Relaxed surfaces of TeFK3 (Pm-3m)

Miller indices refer to the conventional cell with roughly a = 5.3 Å. A slab's termination, or an adsorbate's site, needn't be the most stable one. Unless it was free, the lattice is the bulk crystal's, which may come from another functional.

A (110) slab (4 F, 12 K and 4 Te atoms), relaxed in r2SCAN+rVV10:
20
Lattice="5.2124 0 0 0 7.3714 0 0 0 30.3029" pbc="T T F"
K 2.606 2.27 8.107
F 2.606 0.153 9.546
Te 0 3.562 9.716
K 0 7.183 9.674
K 2.606 5.444 11.286
K 2.606 1.732 11.595
K 0 3.663 13.32
F 2.606 3.681 13.3
Te 0 7.309 13.306
K 2.606 5.547 15.095
K 2.606 1.861 15.208
Te 0 3.623 16.996
K 0 7.349 16.982
F 2.606 7.367 17.002
K 2.606 5.417 18.708
K 2.606 1.758 19.017
K 0 3.498 20.629
Te 0 7.248 20.587
F 2.606 3.838 20.757
K 2.606 5.956 22.196

A (100) slab (6 F, 18 K and 6 Te atoms), relaxed in r2SCAN+rVV10:
30
Lattice="5.2124 0 0 0 10.4248 0 0 0 31.1972" pbc="T T F"
F 2.606 2.746 7.771
K 0 2.175 7.978
K 2.606 5.155 8.094
Te 0 5.218 10.256
K 2.606 8.141 10.337
K 2.606 2.382 10.374
Te 0 0.016 10.608
K 2.606 5.239 12.884
F 2.606 7.846 12.942
K 0 2.643 13.015
F 2.606 2.642 13.002
K 0 7.827 12.983
K 2.606 0.035 13.127
Te 0 5.245 15.521
K 2.606 2.639 15.617
K 2.606 7.852 15.58
Te 0 0.032 15.676
K 2.606 5.247 18.07
K 0 2.614 18.215
K 0 7.856 18.183
F 2.606 7.855 18.195
K 2.606 0.026 18.313
F 2.606 2.633 18.255
Te 0 5.229 20.589
K 2.606 7.594 20.823
Te 0 0.006 20.941
K 2.606 2.929 20.86
K 2.606 10.367 23.104
K 0 7.388 23.219
F 2.606 7.959 23.426

A (211) slab (6 F, 18 K and 6 Te atoms), relaxed in r2SCAN+rVV10:
30
Lattice="7.3714 0 0 0 9.0281 0 0 0 28.3277" pbc="T T F"
K 6.007 0.205 7.859
K 3.403 2.767 8.933
Te 7.26 3.116 8.951
F 7.257 7.534 8.981
K 1.729 6.104 9.822
K 5.607 5.987 10.03
F 3.602 4.503 10.846
Te 3.771 8.965 10.91
K 0.158 0.064 10.959
K 5.485 2.976 12.027
K 1.78 3.083 12.08
K 3.652 6.016 13.045
F 0.009 1.526 13.143
Te 0.005 6.031 13.152
K 5.559 9 14.137
K 1.873 0.028 14.191
Te 3.69 2.997 15.175
F 3.694 7.502 15.185
K 7.338 3.012 15.283
K 5.466 5.945 16.248
K 1.799 6.052 16.301
Te 0.085 0.064 17.417
K 3.844 8.964 17.369
F 7.287 4.525 17.482
K 1.922 3.041 18.297
K 5.414 2.924 18.506
F 3.571 1.494 19.347
Te 3.575 5.912 19.377
K 7.088 6.261 19.394
K 2.321 8.823 20.469

A (210) slab (12 F, 36 K and 12 Te atoms), relaxed in r2SCAN+rVV10:
60
Lattice="10.4248 0 0 0 11.6553 0 0 0 29.5463" pbc="T T F"
K 2.548 5.951 8.035
Te 10.41 11.598 8.056
K 10.259 3.377 8.619
K 8.171 8.999 8.783
F 2.665 3.67 8.943
K 2.332 9.376 8.942
K 5.332 3.775 9.012
F 7.774 3.395 9.073
Te 5.132 7.167 10.022
K 2.393 1.335 10.102
K 7.988 1.163 10.158
Te 0.111 6.928 10.218
K 7.927 4.775 11.146
F 7.789 10.419 11.21
F 2.64 10.55 11.227
K 2.537 4.624 11.349
K 5.218 10.428 11.415
K 10.416 10.488 11.356
Te 5.2 2.291 12.31
K 7.833 8.143 12.417
K 2.604 8.175 12.455
Te 10.423 2.354 12.558
K 5.212 5.816 13.535
K 2.584 0.034 13.595
F 7.816 5.834 13.585
K 7.842 11.638 13.582
K 0.001 5.827 13.672
F 2.611 5.838 13.655
K 7.8 3.484 14.697
K 2.587 3.509 14.85
Te 0.004 9.327 14.785
Te 5.216 9.321 14.762
K 5.213 1.166 15.874
F 7.823 1.155 15.892
K 0 1.177 16.012
F 2.604 1.159 15.961
K 2.63 7.01 15.964
K 7.796 6.959 15.951
Te 5.211 4.64 16.989
K 2.621 10.505 17.129
K 7.817 10.473 17.092
Te 10.413 4.702 17.236
K 0.006 8.22 18.132
K 7.75 2.369 18.197
K 5.204 8.16 18.19
F 7.853 8.099 18.319
F 2.576 8.229 18.336
K 2.715 2.218 18.4
Te 5.323 0.065 19.328
K 7.605 5.658 19.445
K 2.775 5.83 19.388
Te 10.344 11.482 19.525
K 0.119 3.218 20.534
F 2.562 3.598 20.473
F 7.878 3.323 20.603
K 7.545 9.272 20.604
K 2.959 9.649 20.763
K 5.046 3.616 20.927
K 7.76 1.042 21.512
Te 5.198 7.051 21.491

A (110) slab (6 F, 18 K and 6 Te atoms), relaxed in r2SCAN+rVV10 with the first 8 atoms held:
30
Lattice="5.2124 0 0 0 7.3714 0 0 0 37.6743" pbc="T T F"
K 0 0 16.994
F 2.606 0 16.994
Te 0 3.686 16.994
K 2.606 1.843 18.837
K 2.606 5.529 18.837
Te 0 0 20.68
K 0 3.686 20.68
F 2.606 3.686 20.68
K 2.606 2.318 8.11
F 2.606 0.198 9.547
Te 0 3.607 9.717
K 0 7.222 9.67
K 2.606 5.489 11.3
K 2.606 1.775 11.585
K 0 3.704 13.324
F 2.606 3.709 13.299
Te 0 7.345 13.308
K 2.606 5.549 15.123
K 2.606 1.867 15.171
K 2.606 5.553 22.503
K 2.606 1.863 22.551
K 0 0.019 24.35
F 2.606 0.023 24.375
Te 0 3.659 24.366
K 2.606 5.461 26.089
K 2.606 1.804 26.375
K 0 3.536 28.004
Te 0 7.293 27.957
F 2.606 3.884 28.127
K 2.606 6.004 29.565
